Relaxed point defects in Ho2Se3O9 (P63/m)

Each is one defect in a periodic cell, named by the atoms that it adds and removes. Nearby atoms may have rearranged, and its site needn't be the most stable one. Unless it was free, the lattice is the bulk crystal's, which may come from another functional.

F in place of one O atom (FHo24O107Se36, atomic moments summing to 0.7 μB), relaxed in r2SCAN:
168
Lattice="12.7892 7.3838 0 0 14.7677 0 0 0 16.2052" pbc="T T T"
Ho 0.016 4.945 0.284
Ho 4.206 12.295 0.304
Ho 8.466 5.076 0.36
O 10.406 9.321 0.477
O 1.833 9.356 0.646
O 8.085 11.812 0.668
O 2.926 15.85 0.66
O 6.146 16.774 0.715
O 12.268 19.059 0.727
O 3.769 4.22 0.792
O 7.187 8.66 0.826
O 11.519 15.827 0.791
Se 11.471 9.195 1.778
O 12.065 10.819 1.838
Se 2.843 9.341 1.995
O 3.316 10.998 2.037
O 5.804 12.131 1.964
Se 7.449 12.665 1.981
O 3.568 13.696 2.027
Se 2.419 14.98 2.015
Se 7.181 16.862 2.046
O 10.071 19.653 2.05
Se 11.763 19.98 2.045
O 1.558 4.84 2.058
Se 3.243 5.201 2.056
O 7.84 6.47 2.108
O 12.009 13.589 2.09
Se 10.903 14.911 2.067
O 7.557 18.547 2.058
Se 6.799 7.853 2.261
O 10.464 9.143 3.119
O 1.765 9.279 3.299
O 8.024 11.82 3.315
O 2.983 15.904 3.306
O 3.735 4.377 3.447
O 11.401 15.767 3.435
O 6.124 16.778 3.359
O 12.262 19.06 3.369
O 7.565 8.721 3.469
Ho 12.711 12.022 3.677
Ho 4.312 12.248 3.719
Ho 8.516 5.041 3.777
F 10.697 11.702 4.239
Ho 4.28 2.476 4.374
Ho 8.973 10.182 4.377
Ho 12.744 17.208 4.365
O 0.569 2.799 4.643
O 9.013 17.865 4.649
O 4.94 10.415 4.664
O 5.649 13.661 4.681
O 2.516 12.73 4.816
O 6.727 5.513 4.889
O 9.89 6.298 4.873
O 0.76 6.013 5.094
Se 1.676 7.082 6.036
O 9.589 8.685 6.027
Se 5.528 9.567 6.003
Se 6.137 14.538 6.032
Se 9.481 17.048 6.044
Se 1.065 2.157 6.119
O 2.731 2.599 6.109
O 5.222 3.718 6.085
Se 5.59 5.406 6.135
O 0.598 8.423 6.099
O 7.175 10.059 6.06
O 0.87 11.119 6.069
Se 1.43 12.751 6.104
O 4.933 15.775 6.066
O 11.171 17.38 6.068
Se 10.471 7.209 6.162
O 9.377 11.375 6.442
Se 9.633 13.038 6.609
O 0.449 3.26 7.244
O 4.883 10.449 7.3
O 5.646 13.584 7.336
O 8.959 18.057 7.292
O 6.532 5.472 7.529
O 9.663 6.552 7.494
O 2.428 12.713 7.463
O 1.487 6.439 7.583
O 11.013 13.173 7.551
Ho 4.325 17.188 7.795
Ho 12.721 17.269 7.797
Ho 8.597 9.724 7.855
Ho 0.087 4.997 8.442
Ho 8.45 5.031 8.444
Ho 4.326 12.218 8.394
O 3.781 4.297 8.722
O 7.078 8.428 8.69
O 12.189 19.194 8.692
O 1.76 9.423 8.822
O 2.911 15.882 8.798
O 6.154 16.688 8.834
O 10.489 9.278 8.857
O 11.386 16.025 8.952
O 8.169 11.433 9.102
O 1.629 4.803 10.117
Se 3.317 5.183 10.076
Se 6.606 7.662 10.118
Se 2.808 9.336 10.134
O 3.412 10.953 10.12
O 11.907 11.116 10.113
O 5.858 12.125 10.148
O 3.654 13.699 10.083
Se 2.457 14.94 10.126
Se 7.215 16.773 10.146
O 7.594 18.456 10.149
O 10.035 19.635 10.13
Se 11.721 19.996 10.103
O 7.797 6.417 10.182
Se 11.469 9.443 10.216
Se 7.529 12.555 10.187
O 12.255 13.835 10.162
Se 10.94 14.959 10.185
O 7.168 8.7 11.323
O 12.263 18.988 11.341
O 3.871 4.252 11.367
O 3.002 15.842 11.444
O 1.779 9.365 11.47
O 10.368 9.486 11.493
O 6.192 16.671 11.481
O 11.3 15.83 11.582
O 8 11.932 11.681
Ho 0.087 4.975 11.847
Ho 4.242 12.268 11.824
Ho 8.49 4.997 11.868
Ho 8.5 9.948 12.471
Ho 4.331 17.212 12.459
Ho 12.713 17.22 12.482
O 0.601 3.035 12.689
O 6.615 5.537 12.82
O 2.347 12.771 12.764
O 1.468 6.263 12.906
O 9.888 6.314 12.867
O 4.678 10.416 12.862
O 11.042 12.803 12.87
O 5.514 13.594 12.932
O 8.939 17.946 12.939
Se 1.066 2.209 14.086
O 2.748 2.587 14.144
O 9.07 8.46 14.145
Se 1.34 12.783 14.117
O 5.192 3.773 14.175
Se 5.596 5.451 14.163
Se 1.878 7.242 14.22
Se 10.327 7.278 14.183
O 0.598 8.4 14.183
Se 5.27 9.567 14.192
O 6.924 10.066 14.186
O 0.842 11.131 14.167
O 9.45 11.187 14.185
Se 9.952 12.837 14.158
Se 6.121 14.507 14.207
O 5.003 15.821 14.194
O 11.16 17.375 14.218
Se 9.465 17.046 14.264
O 0.493 3.196 15.326
O 2.413 12.821 15.418
O 6.663 5.526 15.466
O 9.854 6.359 15.515
O 4.69 10.442 15.51
O 10.966 12.889 15.506
O 1.422 6.31 15.551
O 5.6 13.669 15.575
O 9.005 17.973 15.595
Ho 8.494 9.928 15.885
Ho 4.3 17.217 15.885
Ho 12.74 17.224 15.897

F in place of one O atom (FHo12O53Se18, charge +1), relaxed in HSE06:
84
Lattice="8.5261 0 -8.1026 -4.2631 7.3838 -8.1026 4.2631 7.3838 8.1026" pbc="T T T"
O 6.679 5.382 -11.515
O 1.301 6.28 -11.503
Se 5.631 5.42 -10.213
Se 1.848 7.149 -10.184
Se 5.274 9.586 -10.202
O 6.924 10.016 -10.153
O 5.16 3.777 -10.134
O 0.667 8.399 -10.133
O 6.653 5.523 -8.887
O 1.393 6.237 -8.858
O 4.679 10.406 -8.864
Ho 0.072 4.902 -7.762
Ho 8.461 5.004 -7.84
Ho 4.306 12.21 -7.744
O 6.204 1.943 -7.448
O 7.989 11.799 -7.437
O -1.494 8.454 -7.329
O 7.287 8.631 -7.256
O 1.663 9.386 -7.273
O 3.852 4.128 -7.184
Se 7.156 2.022 -6.076
O 7.639 3.67 -6.109
O -0.615 6.349 -6.066
O 7.762 6.343 -6.062
Se 2.815 9.29 -6.06
O 3.419 10.892 -6.06
O 5.804 12.151 -6.066
Se 7.468 12.585 -6.056
O 1.638 4.867 -6.025
Se 3.321 5.152 -5.972
Se -1.861 7.516 -5.981
Se 6.664 7.664 -6.044
O 6.05 2.054 -4.817
O 8.014 11.626 -4.803
O -1.332 8.457 -4.704
O 1.904 9.292 -4.657
O 3.747 4.344 -4.56
O 7.134 8.425 -4.63
Ho 8.641 4.942 -4.481
Ho 0.047 4.927 -4.35
Ho 4.224 12.249 -4.348
Ho 4.19 2.354 -3.781
Ho 0.012 9.862 -3.751
Ho 8.552 9.831 -3.741
O 0.504 3.019 -3.42
O 8.998 3.146 -3.382
O 9.884 6.281 -3.379
O 2.374 12.842 -3.398
F 6.684 5.411 -3.299
O 1.278 6.238 -3.174
O 4.751 10.538 -3.177
O 2.664 2.465 -2.055
O 0.807 11.237 -2.074
Se 0.962 2.207 -2.037
O 5.212 3.672 -2.009
Se 10.382 7.123 -2.014
O 9.292 8.435 -2.045
O 0.656 8.495 -2.012
O 7.012 9.963 -2.01
Se 1.431 12.831 -2.016
Se 1.816 7.241 -1.948
Se 5.348 9.578 -1.942
Se 5.509 5.278 -1.842
O 0.506 3.243 -0.809
O 9.742 6.205 -0.77
O 2.548 12.698 -0.777
O 6.61 5.391 -0.657
O 1.328 6.442 -0.56
O 4.902 10.402 -0.555
Ho 4.14 2.296 -0.297
Ho 8.588 9.83 -0.322
Ho -0.005 9.938 -0.33
O 3.69 4.335 0.41
O 7.28 8.349 0.567
O 1.881 9.525 0.612
Se 3.271 5.139 1.829
O 1.584 4.817 1.937
Se 6.682 7.535 1.897
O 7.789 6.235 1.994
Se 2.872 9.413 1.956
O 3.427 11.03 2.046
O 3.834 4.125 3.03
O 7.187 8.48 3.187
O 1.792 9.358 3.235

F in place of one O atom (FHo12O53Se18, atomic moments summing to 0.7 μB), loosely relaxed in HSE06:
84
Lattice="8.5261 0 -8.1026 -4.2631 7.3838 -8.1026 4.2631 7.3838 8.1026" pbc="T T T"
O 6.753 5.347 -11.469
O 4.785 10.229 -11.454
O 1.351 6.304 -11.331
O 5.099 3.775 -10.211
Se 5.719 5.368 -10.155
O 1.075 8.672 -10.179
Se 1.915 7.188 -10.032
Se 5.233 9.596 -9.977
O 6.92 9.869 -10.039
O 4.744 10.762 -8.876
O 6.758 5.258 -8.846
O 1.068 6.539 -8.736
Ho 0.049 9.695 -8.365
Ho 8.607 4.81 -7.842
Ho -0.107 4.979 -7.806
Ho 4.273 12.494 -7.713
O 3.672 4.487 -7.625
O 6.047 2.169 -7.509
O -1.4 8.347 -7.497
O 7.251 8.328 -7.404
O 7.904 11.547 -7.394
O 1.944 9.333 -7.348
Se 7.171 1.798 -6.327
O 7.958 3.32 -6.215
O 1.524 4.831 -6.182
Se 3.189 5.243 -6.209
O 7.745 6.125 -6.071
Se 6.684 7.463 -6.085
Se -1.896 7.568 -6.097
O 3.308 11.185 -6.073
Se 7.51 12.548 -6.113
O -0.756 6.296 -6.042
Se 2.886 9.524 -5.978
O 5.813 12.32 -6.039
O 3.77 4.256 -4.994
O 6.269 1.738 -4.927
O -1.32 8.556 -4.877
O 7.243 8.349 -4.775
O 8.007 11.667 -4.783
O 1.767 9.566 -4.732
O 3.324 1.282 -4.585
Ho 8.46 4.635 -4.427
Ho 0.053 4.865 -4.407
Ho 4.242 12.451 -4.325
F 6.419 4.343 -3.918
Ho 8.491 9.82 -3.782
Ho 4.732 2.772 -3.745
Ho -0.09 9.854 -3.699
O 0.717 3.031 -3.496
O 4.798 10.488 -3.547
O 1.378 6.25 -3.398
O 2.463 12.807 -3.175
O 9.268 6.052 -3.028
Se 1.28 2.185 -2.161
O 2.921 2.639 -2.078
Se 10.173 7.1 -2.078
Se 1.844 7.159 -2.073
O 0.632 8.369 -2.052
Se 5.215 9.672 -2.149
O 6.899 9.951 -2.094
O 9.139 8.456 -2.046
O 0.857 11.096 -1.992
Se 1.299 12.751 -1.967
O 5.112 3.97 -1.674
Se 5.314 5.629 -1.503
O 0.659 3.077 -0.878
O 4.695 10.689 -0.926
O 1.399 6.219 -0.759
O 6.715 5.81 -0.63
O 2.207 12.791 -0.562
O 9.942 6.494 -0.532
Ho 8.458 9.928 -0.367
Ho 0.008 9.755 -0.298
O 1.876 9.285 0.688
O 7.204 8.716 0.886
O 3.814 3.957 1.044
Se 2.886 9.323 2.023
O 3.378 10.959 1.999
O 1.584 4.876 2.054
Se 3.272 5.114 2.126
O 7.827 6.485 2.112
Se 6.814 7.869 2.281
O 1.822 9.316 3.32
O 3.604 4.443 3.628

F in place of one O atom (FHo12O53Se18, charge -1), loosely relaxed in HSE06:
84
Lattice="8.5261 0 -8.1026 -4.2631 7.3838 -8.1026 4.2631 7.3838 8.1026" pbc="T T T"
O 4.785 10.301 -11.465
O 1.351 6.268 -11.342
O 5.094 3.779 -10.201
O 1.029 8.618 -10.17
Se 5.724 5.363 -10.134
Se 1.913 7.17 -10.052
O 6.929 9.872 -10.097
Se 5.237 9.628 -10.002
O 4.808 10.769 -8.865
O 6.72 5.25 -8.796
O 1.115 6.475 -8.749
Ho 0.115 9.716 -8.348
Ho 8.61 4.836 -7.838
Ho -0.102 4.949 -7.83
O 3.673 4.504 -7.64
O -1.386 8.294 -7.56
O 7.213 8.318 -7.477
O 6.03 2.205 -7.441
O 2.022 9.263 -7.369
O 7.924 11.508 -7.415
Se 7.174 1.848 -6.275
O 7.967 3.368 -6.209
O 1.509 4.781 -6.199
Se 3.165 5.243 -6.22
Se -1.908 7.549 -6.158
Se 7.496 12.522 -6.155
O 7.781 6.179 -6.089
O -0.784 6.26 -6.067
Se 6.685 7.488 -6.121
O 3.272 11.201 -6.088
O 5.816 12.254 -6.066
Se 2.919 9.525 -5.98
O 3.775 4.277 -5.012
O 6.32 1.826 -4.852
O -1.349 8.525 -4.915
O 7.253 8.421 -4.85
O 1.77 9.531 -4.759
O 8.025 11.671 -4.81
O 3.37 1.334 -4.525
Ho 8.462 4.705 -4.423
Ho 0.041 4.845 -4.431
Ho 4.26 12.426 -4.361
F 6.429 4.446 -3.955
Ho 8.483 9.834 -3.775
Ho -0.112 9.873 -3.791
Ho 4.77 2.905 -3.655
O 4.788 10.457 -3.555
O 0.708 3.051 -3.452
O 1.379 6.282 -3.519
O -1.731 5.315 -3.315
O 2.45 12.785 -3.227
O 9.314 6.111 -3.048
Se 1.818 7.155 -2.16
Se 5.215 9.632 -2.162
Se 1.273 2.204 -2.113
Se 10.213 7.135 -2.07
O 0.611 8.371 -2.138
O 6.896 9.946 -2.096
O 2.891 2.71 -2.011
O 9.17 8.488 -2.033
O 0.872 11.064 -2.038
Se 1.301 12.721 -2.006
O 5.135 3.882 -1.615
Se 5.136 5.624 -1.243
O 1.315 6.186 -0.889
O 4.66 10.632 -0.936
O 0.592 3.068 -0.838
O 6.763 5.795 -0.662
O 2.223 12.759 -0.607
O 9.98 6.509 -0.533
Ho -0.005 9.737 -0.361
Ho 8.456 9.927 -0.343
Ho 8.455 5.159 0.329
O 1.826 9.256 0.691
O 7.219 8.769 0.956
O 3.804 3.636 1.401
O 1.617 4.921 2.031
Se 2.852 9.301 2.013
O 3.358 10.932 1.982
O 7.905 6.539 2.15
Se 3.315 5.04 2.172
Se 6.871 7.904 2.357
O 1.811 9.309 3.327
O 3.524 4.561 3.773
